Relaxed structures: amorphous SiO2/HfO2 with an oxide layer of 50% Pa and 50% Ti

Each slab has the added oxide between SiO2 below and HfO2 above. Learned potentials melted, quenched and relaxed it. DFT then relaxed only its middle, for up to 12 steps.

A slab (Hf24O114Pa4Si24Ti4), relaxed in r2SCAN:
170
Lattice="10.5 0 0 0 10.5 0 0 0 30" pbc="T T F"
O 7.487 4.775 5.484
O 4.785 4.361 5.593
O 6.222 2.207 5.756
O 9.976 4.324 5.917
O 9.567 6.902 5.949
O 2.153 3.563 5.953
Si 6.265 3.812 6.042
O 0.274 1.742 6.243
Si 8.825 5.439 6.247
O 1.538 8.068 6.169
O 9.984 9.557 6.338
O 6.051 10.086 6.316
O 8.296 1.01 6.409
Si 0.625 3.317 6.487
Si 3.409 4.463 6.476
O 2.889 5.972 6.497
O 4.306 8.141 6.573
Si 6.728 1.001 6.74
Si 10.488 8.053 6.687
Si 9.77 0.587 6.83
Si 2.859 7.511 6.937
Si 5.507 8.925 7.319
O 6.395 3.799 7.662
O 8.242 5.737 7.733
O 6.797 7.999 7.757
O 0.604 3.731 8.041
O 3.838 4.085 8.01
O 0.049 7.833 8.338
O 9.853 0.628 8.437
O 6.477 1.127 8.367
O 2.609 7.785 8.521
Si 7.15 6.618 8.55
O 4.895 9.647 8.637
Si 5.287 4.387 8.672
O 5.663 5.964 8.738
Si 1.268 8.142 9.345
Si 5.711 0.254 9.494
Si 0.836 3.634 9.633
O 1.277 9.746 9.673
Si 0.31 0.573 9.764
O 1.027 2.038 9.911
O 7.792 6.811 10.012
O 5.242 3.759 10.121
O 4.774 1.212 10.385
O 2.007 4.571 10.358
O 10.176 4.59 10.367
O 6.707 10.017 10.549
O 1.062 7.119 10.584
Si 0.853 5.571 11.053
O 10.086 0.383 11.211
Si 5.052 2.588 11.194
Si 7.306 6.61 11.533
O 6.189 7.743 11.838
O 6.699 5.182 11.902
O 6.47 2.572 12.024
Si 6.466 9.334 11.996
O 3.83 2.835 12.218
O 8.607 6.87 12.485
Si 0.345 0.001 12.604
O 1.914 0.439 12.662
O 0.684 5.628 12.667
Si 6.995 3.894 12.839
O 5.193 9.944 12.779
O 0.163 8.91 12.897
O 7.804 9.489 12.92
O 0.696 2.981 13.008
O 8.553 3.937 13.252
Ti 9.057 8.315 13.447
Pa 2.469 2.213 13.707
O 10.129 0.746 13.848
O 6.077 3.96 14.176
Pa 10.354 4.446 14.237
Ti 4.681 10.114 14.506
O 4.402 1.448 14.745
O 2.162 3.92 14.829
O 3.201 9.2 15.044
O 8.906 7.713 15.193
Si 10.058 1.105 15.423
Ti 5.576 2.814 15.484
O 9.735 2.728 15.583
O 5.97 9.73 15.602
O 8.879 0.177 15.997
O 0.788 5.681 15.987
O 8.49 5.003 16.074
O 0.968 0.922 16.174
O 7.061 2.224 16.293
O 3.649 6.834 16.33
Si 2.919 8.284 16.345
O 4.444 3.718 16.444
Ti 8.282 6.72 16.535
O 1.318 8.144 16.617
Hf 2.753 4.708 16.853
O 6.717 7.424 17.047
Si 0.694 6.766 17.183
Pa 7.317 10.077 17.287
O 1.692 3.229 17.436
Hf 8.391 3.37 17.372
O 3.607 8.91 17.713
O 9.688 6.951 17.814
Hf 0.986 1.554 18.195
Hf 4.962 7.225 18.188
O 9.469 1.989 18.448
O 4.044 5.485 18.419
O 1.549 6.055 18.364
O 6.415 0.984 18.483
O 6.899 4.022 18.452
O 8.737 9.506 18.532
O 0.802 10.016 18.727
O 9.606 4.469 18.879
O 2.824 1.028 19.14
O 6.01 8.966 19.121
O 2.769 3.785 19.682
O 6.25 6.432 19.714
Pa 2.612 9.425 19.801
Hf 9.933 6.178 19.941
O 3.698 7.591 19.959
Hf 2.834 5.662 20.131
O 0.703 7.839 20.124
Hf 9.879 9.374 20.237
O 0.807 2.237 20.347
Hf 6.325 4.31 20.298
Hf 6.265 0.988 20.403
Hf 9.55 3.156 20.443
O 5.031 2.583 20.517
O 8.647 7.657 20.469
O 7.693 2.438 20.643
Hf 2.982 2.279 20.73
Hf 6.745 8.089 20.679
O 8.275 5 20.971
O 0.887 5.218 20.971
O 7.874 10.13 20.991
O 4.472 10.479 20.992
O 4.55 5.141 21.084
O 1.073 10.254 21.105
O 2.793 3.702 22.621
O 6.296 3.699 22.619
O 9.79 3.701 22.618
O 9.792 8.95 22.621
O 2.798 8.952 22.625
O 6.291 8.95 22.619
O 2.793 0.98 22.817
O 6.291 0.978 22.818
O 9.793 0.977 22.815
O 2.794 6.23 22.815
O 6.294 6.227 22.813
O 9.794 6.229 22.816
Hf 1.043 5.117 23.103
Hf 4.543 5.115 23.101
Hf 8.042 5.115 23.102
Hf 1.043 10.367 23.106
Hf 4.542 10.365 23.107
Hf 8.041 10.365 23.103
Hf 2.793 2.453 24.205
Hf 6.293 2.453 24.206
Hf 9.792 2.453 24.203
Hf 2.795 7.701 24.207
Hf 6.294 7.702 24.203
Hf 9.793 7.702 24.206
O 1.042 1.308 24.63
O 4.541 1.306 24.632
O 8.043 1.307 24.628
O 1.04 3.749 24.576
O 4.544 3.748 24.577
O 8.043 3.749 24.579
O 1.044 6.556 24.63
O 4.545 6.554 24.628
O 8.044 6.556 24.627
O 1.042 8.998 24.581
O 4.546 8.997 24.583
O 8.04 8.998 24.578

A slab (Hf24O114Pa4Si24Ti4), relaxed in r2SCAN:
170
Lattice="10.5 0 0 0 10.5 0 0 0 29" pbc="T T F"
O 8.751 1.072 5.154
O 0.899 1.515 5.271
O 9.747 3.645 5.362
O 7.981 8.925 5.432
O 6.188 0.344 5.632
O 9.071 6.394 5.638
O 3.649 1.097 5.686
Si 9.928 2.061 5.742
Si 7.746 10.481 5.871
O 7.373 4.471 6.01
Si 8.949 4.845 6.143
Si 2.13 1.106 6.269
Si 8.864 7.868 6.313
O 10.311 8.581 6.392
Si 5.07 1.144 6.484
O 5.533 2.681 6.65
O 1.906 10.106 6.846
Si 6.373 3.944 7.161
O 9.815 1.931 7.371
O 2.064 2.247 7.403
O 8.029 0.079 7.477
O 5.334 5.141 7.502
Si 0.784 9.171 7.529
O 9.45 4.824 7.7
O 8.181 7.773 7.798
O 4.922 0.519 7.984
O 1.421 7.861 8.215
Si 9.256 0.728 8.31
O 7.304 3.575 8.455
O 10.433 10.126 8.541
O 3.167 4.187 8.651
Si 4.35 5.271 8.77
O 3.718 6.763 8.85
Si 2.384 2.801 8.866
O 1.183 5.555 8.928
Si 10.106 5.308 9.13
Si 2.119 6.842 9.259
Si 8.225 7.635 9.372
Si 4.695 0.92 9.508
O 8.604 1.58 9.566
O 3.411 1.856 9.693
O 1.02 2.669 9.666
O 9.483 6.697 9.679
Si 7.319 2.588 9.768
O 6.034 1.651 9.937
O 6.889 7.003 10.024
O 8.433 9.08 10.084
O 5.08 4.898 10.152
O 4.487 10.114 10.389
O 9.982 4.408 10.492
O 2.118 6.97 10.884
Si 0.499 3.268 11.063
O 7.067 3.521 11.111
Si 5.726 4.388 11.532
Si 6.465 7.169 11.591
O 5.137 8.038 11.681
Si 8.579 9.269 11.684
O 10.072 2.238 11.838
Si 4.349 9.436 11.825
O 1.828 3.631 11.947
O 8.236 0.307 11.999
O 2.788 9.1 12.116
O 6.299 5.725 12.29
O 7.657 8.027 12.332
O 9.988 8.934 12.345
Si 2.362 7.547 12.39
O 4.514 3.764 12.451
Si 9.136 1.386 12.807
O 4.926 10.341 13.044
Si 3.016 3.397 13.074
O 1.06 7.262 13.3
O 8.008 2.328 13.53
O 3.483 6.981 13.453
O 3.115 1.879 13.654
O 10.143 0.867 13.954
Pa 9.8 7.886 14.233
O 2.525 4.31 14.347
O 8.196 9.608 14.429
Ti 3.95 0.452 14.467
O 3.009 9.547 14.998
O 10.063 3.427 15.125
Ti 8.373 2.937 15.151
O 10.106 6.018 15.201
O 5.46 8.508 15.239
O 7.262 4.392 15.343
Hf 3.6 7.629 15.295
O 0.239 9.24 15.541
Ti 10.418 0.508 15.707
O 5.234 0.742 15.864
Pa 1.117 4.665 15.908
Pa 6.92 9.652 15.92
O 8.557 1.335 16.206
O 1.355 1.432 16.181
O 8.36 7.816 16.157
O 4.872 6.243 16.292
O 2.018 6.64 16.263
Ti 5.856 4.685 16.416
O 4.769 3.306 16.521
O 2.24 3.648 17.61
Hf 5.164 1.762 17.787
O 3.428 8.346 17.849
O 6.965 2.984 17.873
O 0.008 5.576 17.91
O 6.629 8.285 17.922
O 6.82 0.396 17.985
O 10.241 0.371 17.969
O 10.17 2.944 18.001
O 6.677 5.576 17.973
Pa 8.63 6.972 18.011
O 3.345 0.86 18.125
O 10.434 8.137 18.053
Hf 1.45 1.77 18.192
Hf 1.692 7.061 18.347
Hf 8.563 1.739 18.38
O 3.353 5.853 18.414
Hf 5.007 7.011 18.426
O 4.878 3.226 19.337
Hf 3.125 4.263 19.547
Hf 10.361 9.566 19.548
Hf 3.363 9.758 19.492
Hf 6.736 4.245 19.582
Hf 10.31 4.287 19.573
O 8.529 8.467 19.626
Hf 6.733 9.601 19.6
O 1.691 8.509 19.776
O 1.508 0.472 19.928
O 1.491 3.101 19.91
O 8.508 3.186 19.882
O 8.575 5.72 19.866
O 5.007 8.469 19.869
O 5.128 0.496 19.959
O 8.551 0.463 19.998
O 1.444 5.726 20.011
O 5.242 5.735 20.058
O 3.304 4.58 21.663
O 6.805 4.581 21.661
O 10.312 4.587 21.666
O 3.305 9.831 21.659
O 6.809 9.83 21.659
O 10.304 9.836 21.661
O 3.307 1.857 21.855
O 6.809 1.857 21.855
O 10.307 1.864 21.852
O 3.307 7.106 21.857
O 6.809 7.107 21.856
O 10.309 7.113 21.855
Hf 1.555 0.746 22.141
Hf 5.056 0.744 22.142
Hf 8.559 0.745 22.144
Hf 1.557 5.994 22.149
Hf 5.057 5.993 22.146
Hf 8.559 5.996 22.145
Hf 3.306 3.329 23.246
Hf 6.808 3.328 23.244
Hf 10.308 3.33 23.247
Hf 3.308 8.58 23.243
Hf 6.809 8.58 23.244
Hf 10.308 8.582 23.245
O 1.557 4.623 23.626
O 5.056 4.622 23.619
O 8.555 4.622 23.616
O 1.556 9.875 23.613
O 5.057 9.873 23.615
O 8.556 9.873 23.619
O 1.555 2.181 23.67
O 5.058 2.18 23.669
O 8.559 2.181 23.672
O 1.557 7.434 23.673
O 5.058 7.432 23.669
O 8.559 7.431 23.672

A slab (Hf24O114Pa4Si24Ti4), relaxed in r2SCAN:
170
Lattice="10.5 0 0 0 10.5 0 0 0 30" pbc="T T F"
O 8.5 3.417 5.221
O 6.526 1.433 5.74
Si 7.221 2.867 6.141
O 3.839 0.305 6.309
O 5.876 3.805 6.354
Si 9.366 3.855 6.611
Si 5.399 0.698 6.706
O 0.466 3.497 6.831
O 9.153 5.465 6.763
O 6.089 9.77 6.974
O 1.533 9.385 7.161
Si 2.679 0.043 7.457
O 8.234 2.994 7.493
O 3.312 3.668 7.454
O 7.688 7.738 7.551
O 1.906 1.447 7.689
Si 4.943 3.433 7.665
Si 1.785 3.06 7.756
O 5.182 1.82 7.896
Si 8.811 6.591 7.884
O 10.291 7.312 8.076
Si 6.584 8.789 8.141
Si 1.046 8.331 8.339
O 5.672 4.279 8.844
O 2.461 7.602 8.783
O 5.242 8.067 8.764
O 3.459 9.999 8.803
O 8.081 5.749 9.082
O 7.314 9.8 9.19
O 1.367 3.552 9.252
Si 3.756 8.474 9.335
O 0.505 9.265 9.553
Si 6.786 5.008 9.786
O 9.878 2.59 10.63
O 5.832 6.019 10.643
Si 6.792 10.46 10.634
O 5.153 0.171 10.664
Si 0.699 3.513 10.703
O 7.464 3.906 10.726
O 7.594 1.334 10.859
O 4.023 8.002 10.857
O 0.255 5.038 11.028
O 3.062 5.672 11.119
Si 1.013 9.35 11.115
Si 8.373 2.697 11.249
Si 4.452 6.495 11.341
O 2.463 10.1 11.285
O 1.121 7.843 11.673
O 1.812 3.052 11.822
Si 3.97 10.494 11.8
Ti 1.436 6.088 11.876
O 7.047 9.551 11.977
O 10.41 10.097 12.046
O 3.799 1.442 12.496
O 8.607 2.985 12.822
Si 3.045 2.823 12.853
O 4.241 3.918 12.9
O 4.707 6.473 12.943
O 4.571 9.458 12.896
O 8.502 6.01 13.175
Si 6.146 9.335 13.335
O 1.319 5.664 13.623
Si 9.832 10.008 13.553
O 8.723 0.641 13.774
Si 4.643 5.167 13.872
O 6.618 7.998 14.056
O 9.222 8.63 14.114
Si 8.798 2.202 14.215
O 6.171 0.078 14.445
O 2.508 2.728 14.383
Ti 8.204 7.027 14.386
O 6.089 4.9 14.596
O 0.51 10.163 14.692
O 2.669 7.807 14.832
O 10.191 2.38 15.006
O 3.491 5.277 15.013
O 7.519 2.612 15.131
O 3.342 0.303 15.156
Ti 1.638 6.324 15.278
Ti 5.021 0.974 15.472
Hf 1.396 1.447 15.478
O 10.24 6.798 15.5
Si 6.584 3.817 15.719
O 5.197 2.821 15.925
Pa 10.157 8.678 16.436
Pa 3.245 8.969 16.446
Hf 3.313 3.925 16.571
O 7.625 4.583 16.734
O 7.966 7.591 16.713
O 5.176 7.964 16.664
O 1.736 5.207 16.865
O 8.801 10.244 16.885
O 2.082 2.41 16.992
O 1.538 7.781 16.992
O 1.445 10.33 17.024
O 4.978 0.117 17.055
O 4.925 4.899 17.23
Si 6.557 7.894 17.435
Pa 8.437 5.306 18.628
O 10.184 6.632 18.618
O 6.476 6.71 18.606
O 6.664 9.124 18.613
O 6.658 1.375 18.819
O 10.298 1.392 18.81
O 3.133 4.03 18.829
O 10.234 4.09 18.754
O 3.294 9.276 18.785
O 10.245 9.259 18.817
Pa 8.5 0.24 18.898
O 3.203 6.573 18.882
O 3.245 1.267 18.991
Hf 1.443 5.442 18.957
Hf 1.501 0.227 19.118
O 6.672 4.184 19.087
Hf 4.841 5.34 19.122
Hf 4.937 0.234 19.159
Hf 3.184 2.748 20.42
Hf 6.706 2.751 20.448
Hf 10.248 2.837 20.375
O 8.374 6.859 20.381
Hf 10.156 7.935 20.355
Hf 3.175 7.963 20.367
Hf 6.653 7.97 20.444
O 1.378 6.885 20.522
O 8.483 1.659 20.576
O 4.985 1.646 20.677
O 1.438 1.656 20.659
O 4.971 6.891 20.656
O 4.862 4.145 20.848
O 1.435 4.213 20.769
O 8.546 4.172 20.784
O 1.489 9.424 20.763
O 5.036 9.438 20.777
O 8.4 9.394 20.767
O 3.203 3.038 22.49
O 6.7 3.042 22.493
O 10.206 3.046 22.489
O 3.205 8.29 22.481
O 6.704 8.294 22.486
O 10.204 8.296 22.489
O 3.206 0.317 22.684
O 6.706 0.321 22.678
O 10.206 0.322 22.676
O 3.204 5.564 22.677
O 6.706 5.569 22.68
O 10.203 5.573 22.687
Hf 4.954 4.449 22.971
Hf 1.451 4.454 22.972
Hf 8.455 4.456 22.974
Hf 1.455 9.704 22.968
Hf 4.956 9.703 22.968
Hf 8.456 9.705 22.968
Hf 3.205 1.787 24.074
Hf 6.706 1.787 24.074
Hf 10.206 1.789 24.07
Hf 3.206 7.037 24.065
Hf 6.706 7.04 24.069
Hf 10.205 7.043 24.075
O 1.451 3.081 24.446
O 8.457 3.081 24.444
O 1.457 8.333 24.441
O 4.954 8.332 24.439
O 8.454 8.334 24.442
O 1.454 0.639 24.497
O 4.958 0.64 24.495
O 8.456 0.639 24.496
O 4.95 3.082 24.45
O 1.457 5.892 24.498
O 4.955 5.891 24.491
O 8.453 5.893 24.503

A slab (Hf24O114Pa4Si24Ti4), relaxed in r2SCAN:
170
Lattice="10.5 0 0 0 10.5 0 0 0 29" pbc="T T F"
O 1.021 2.878 5.187
O 8.848 3.365 5.166
O 9.662 0.844 5.317
O 8.934 8.699 5.314
O 3.728 3.622 5.352
O 1.872 5.429 5.373
O 8.555 5.945 5.396
O 6.349 4.383 5.648
O 5.6 1.878 5.655
Si 10.038 2.383 5.706
Si 2.183 3.877 5.782
Si 7.954 4.515 5.913
O 3.03 7.819 6.001
Si 8.817 10.15 6.049
Si 5.149 3.364 6.1
Si 9.135 7.288 6.115
O 4.617 9.996 6.169
O 7.244 10.468 6.165
Si 1.817 6.752 6.328
O 0.26 7.228 6.293
Si 5.798 0.552 6.545
Si 4.233 8.568 6.835
O 5.679 7.827 7.03
O 10.024 2.492 7.334
O 2.139 3.711 7.403
O 8.171 4.303 7.528
O 8.223 7.359 7.474
O 9.385 9.998 7.55
O 4.959 3.397 7.728
O 2.187 6.271 7.84
O 5.723 0.973 8.127
Si 6.803 7.678 8.199
Si 9.48 3.697 8.276
O 3.749 8.803 8.35
O 1.15 9.013 8.347
O 0.044 4.913 8.379
Si 1.66 4.864 8.435
Si 10.202 9.527 8.831
Si 5.466 2.377 8.891
O 6.344 6.401 9.116
O 7.011 8.886 9.298
Si 2.485 9.057 9.304
O 10.339 0.381 9.687
O 6.851 2.786 9.708
O 9.46 3.199 9.803
O 9.473 8.402 9.772
O 2.145 4.63 9.933
O 4.3 2.322 10.016
O 2.373 10.485 10.138
O 2.534 7.883 10.396
O 4.965 4.788 10.59
Si 8.025 8.533 10.553
Si 6.08 6.091 10.706
Si 0.961 0.414 10.843
Si 7.118 3.307 11.239
Si 4.487 3.387 11.242
Si 10.068 3.036 11.275
O 7.407 7.231 11.316
O 7.261 4.931 11.399
O 4.885 7.074 11.401
O 0.694 1.891 11.463
Si 2.011 4.659 11.542
Si 3.328 7.38 11.711
O 8.35 9.592 11.759
O 0.417 4.317 11.864
O 0.609 9.795 11.945
O 8.546 2.699 11.977
O 5.803 2.83 12.082
O 3.095 3.55 12.061
O 2.441 6.075 12.186
O 3.189 8.547 12.85
Ti 9.665 9.537 13.034
O 9.582 0.7 13.8
Pa 7.67 6.234 13.798
O 6.146 7.582 13.808
O 9.017 4.175 14.044
O 8.911 7.997 14.001
O 6.32 4.785 14.136
O 0.755 8.491 14.093
Si 2.3 9.057 14.124
Ti 8.516 2.293 14.16
O 2.035 0.126 14.413
O 6.971 1.898 14.801
O 1.319 2.855 14.961
O 4.883 10.46 15.119
O 3.053 8.394 15.4
Hf 0.656 0.969 15.551
Pa 0.094 4.312 15.598
O 1.19 6.182 15.598
Pa 5.263 8.364 15.551
O 4.605 2.881 15.705
O 4.04 6.045 15.664
O 9.466 2.356 15.751
O 9.155 6.107 15.786
Hf 10.295 7.852 15.779
Hf 5.452 4.699 15.938
Ti 5.518 1.353 15.989
O 6.682 6.453 16.176
O 9.938 9.882 16.215
O 6.971 9.239 16.317
Pa 2.678 6.448 17.277
O 1.154 7.996 17.335
O 1.494 1.316 17.355
O 1.575 4.32 17.428
O 6.908 1.241 17.503
O 6.848 4.217 17.547
O 4.343 1.203 17.648
O 4.406 7.896 17.581
O 9.4 4.332 17.685
Hf 8.139 6.053 17.72
O 9.067 7.923 17.682
Hf 8.281 9.956 17.685
O 4.163 4.521 17.752
O 9.288 1.213 18.049
Hf 2.941 2.715 17.996
Ti 8.102 2.721 18.311
O 6.648 6.38 19.04
O 6.703 9.616 19.023
Hf 0.432 0.905 19.244
Hf 5.532 0.892 19.229
O 1.432 6.276 19.155
Hf 0.207 8.088 19.196
Hf 0.313 4.504 19.254
Hf 5.494 4.583 19.289
Hf 5.367 8.07 19.327
O 1.364 9.707 19.376
O 1.506 2.739 19.469
O 6.76 2.72 19.562
O 9.392 6.146 19.597
O 9.366 9.715 19.604
O 4.185 2.78 19.678
O 9.371 2.94 19.743
O 4.224 6.251 19.741
O 4.305 9.792 19.779
O 0.079 1.013 21.348
O 5.332 1.016 21.368
O 0.079 4.508 21.352
O 5.33 4.514 21.367
O 0.08 8.013 21.35
O 5.332 8.009 21.366
O 8.05 4.51 21.545
O 8.051 8.009 21.542
O 2.804 1.012 21.555
O 8.05 1.009 21.552
O 2.805 4.508 21.558
O 2.806 8.013 21.557
Hf 9.168 2.76 21.83
Hf 9.17 6.259 21.83
Hf 3.92 9.762 21.849
Hf 9.168 9.759 21.829
Hf 3.922 2.76 21.853
Hf 3.922 6.261 21.85
Hf 1.327 1.009 22.938
Hf 6.586 1.008 22.949
Hf 1.331 4.507 22.94
Hf 6.587 4.509 22.947
Hf 1.331 8.01 22.938
Hf 6.588 8.007 22.945
O 0.037 2.759 23.305
O 5.292 2.764 23.326
O 0.038 6.26 23.304
O 5.291 6.261 23.326
O 0.035 9.765 23.303
O 5.291 9.762 23.321
O 2.479 2.757 23.374
O 7.735 2.76 23.363
O 2.477 6.26 23.367
O 7.736 6.259 23.361
O 2.476 9.76 23.37
O 7.734 9.754 23.363

A slab (Hf24O114Pa4Si24Ti4), relaxed in r2SCAN:
170
Lattice="10.5 0 0 0 10.5 0 0 0 30" pbc="T T F"
O 0.058 4.29 5.477
O 0.013 8.662 5.469
O 8.322 10.027 5.548
O 9.067 2.102 5.585
O 1.52 6.485 5.72
O 8.272 7.332 5.743
O 2.605 4.09 5.842
O 2.578 8.879 5.809
O 6.614 1.457 5.867
O 8.034 4.657 5.939
Si 9.26 3.594 6.146
Si 9.034 8.709 6.119
Si 8.101 0.973 6.222
Si 1.323 4.971 6.217
Si 1.286 8.006 6.197
O 4.821 10.1 6.232
O 4.25 2.17 6.326
O 4.728 7.453 6.363
Si 5.319 1.043 6.722
O 4.949 4.838 6.665
Si 8.076 6.075 6.746
Si 3.943 8.838 6.659
Si 3.852 3.66 6.754
Si 5.199 6.271 7.369
O 6.773 6.34 7.63
O 9.126 8.83 7.743
O 8.233 0.871 7.845
O 9.481 3.463 7.763
O 1.112 4.947 7.845
O 9.29 6.03 7.828
O 1.049 8.034 7.81
O 3.565 8.89 8.238
O 5.707 0.946 8.312
O 3.523 3.583 8.315
Si 10.117 4.784 8.467
Si 10.39 8.672 8.746
O 4.507 6.543 8.816
O 0.291 10.203 9.009
Si 7.152 0.854 9.063
O 1.491 1.993 9.091
Si 3.949 7.896 9.459
Si 2.787 2.948 9.574
Si 0.891 0.779 9.99
O 7.299 2.201 9.963
O 10.112 4.891 10.051
O 10.265 7.91 10.134
O 7.14 10.176 10.173
O 3.845 1.922 10.317
O 5.113 8.536 10.396
O 2.726 7.619 10.459
O 2.336 4.016 10.688
O 7.707 7.773 10.681
O 2.127 0.07 10.854
Si 6.565 8.883 10.99
O 10.271 1.173 11.099
Si 9.179 7.929 11.338
Si 3.276 1.082 11.568
O 8.167 4.316 11.626
Si 9.625 5.01 11.599
Ti 7.278 2.782 11.666
O 9.461 6.554 12.126
O 9.404 9.361 12.123
O 4.246 0.028 12.289
Si 9.534 0.499 12.4
O 5.695 3.32 12.371
Pa 2.546 8.563 12.356
Ti 1.896 3.739 12.47
O 8.125 1.36 12.596
O 2.461 1.981 12.599
O 0.115 4.21 12.559
O 6.513 8.876 12.628
O 1.431 7.122 13.376
O 4.199 8.135 13.527
O 2.875 4.639 13.55
O 5.735 5.766 13.599
O 1.858 9.849 13.694
O 10.18 0.86 13.815
Si 5.859 4.146 13.792
Ti 5.99 7.576 13.947
Ti 4.932 10.318 14.126
O 7.354 3.763 14.342
O 6.152 1.066 14.442
O 4.811 3.547 14.891
Si 1.207 6.782 14.936
Hf 8.33 1.686 15.017
O 1.568 2.753 15.111
O 10.299 5.98 15.077
O 3.752 0.678 15.2
O 7.385 7.205 15.158
O 5.634 8.984 15.275
O 8.217 10.07 15.329
Pa 1.393 0.599 15.511
Hf 2.904 4.133 15.594
O 9.361 3.41 15.684
O 2.426 6.053 15.674
O 0.998 8.195 15.795
Pa 8.491 5.365 15.93
O 9.951 1.146 16.275
Hf 5.261 1.911 16.292
O 7.181 1.836 16.639
Pa 7.373 9.059 16.747
O 6.836 4.954 17.129
O 9.209 7.716 17.079
O 1.727 1.411 17.309
Hf 0.048 2.888 17.251
O 4.139 3.377 17.271
Si 0.27 8.093 17.254
O 1.714 4.109 17.432
O 4.938 0.47 17.613
O 9.726 4.849 17.772
O 6.59 7.703 17.985
O 0.594 9.502 17.958
O 0.918 7.076 18.383
O 9.451 2.341 18.79
Hf 2.973 3.899 18.896
Hf 6.299 5.678 18.883
O 4.072 5.727 19.022
O 8.137 9.792 19.068
O 3.244 8.923 19.24
Hf 4.03 0.401 19.319
O 8.195 6.181 19.393
Hf 10.233 5.79 19.465
O 3.198 2.163 19.736
Hf 1.192 8.954 19.828
Hf 8.881 0.978 19.963
O 1.225 4.453 20.17
Hf 3.872 7.258 20.248
Hf 7.858 8.065 20.175
O 5.593 0.487 20.338
O 6.094 4.345 20.344
O 5.852 7.398 20.294
O 0.155 0.118 20.367
O 9.956 7.792 20.425
O 1.942 7.293 20.922
O 7.663 1.657 21.432
O 2.457 9.968 21.506
O 10.097 2.255 21.635
O 9.855 5.507 21.693
O 7.553 6.59 21.843
O 7.725 9.421 21.899
O 4.136 5.804 21.959
O 5.04 9.178 22.041
Hf 0.929 0.627 22.24
Hf 0.644 3.973 22.205
Hf 5.628 4.285 22.226
Hf 6.07 0.524 22.308
O 4.933 2.364 22.381
Hf 0.536 7.234 22.462
O 0.078 9.203 22.577
O 1.956 2.523 22.732
Hf 6.207 7.707 22.988
Hf 8.627 2.209 23.151
O 1.572 5.429 23.211
O 7.261 3.704 23.272
Hf 8.416 5.517 23.368
Hf 3.415 9.344 23.443
Hf 8.8 9.487 23.609
O 6.138 5.78 23.674
O 2.119 7.757 23.669
O 7.45 0.665 23.816
O 9.948 0.759 23.761
Hf 3.542 2.114 23.814
O 9.724 3.897 23.793
Hf 3.426 6.017 23.774
O 4.734 0.424 23.934
O 9.499 7.177 23.854
O 2.221 0.406 23.973
O 4.504 7.73 24.207
O 3.873 4.064 24.288
O 7.266 8.465 24.381
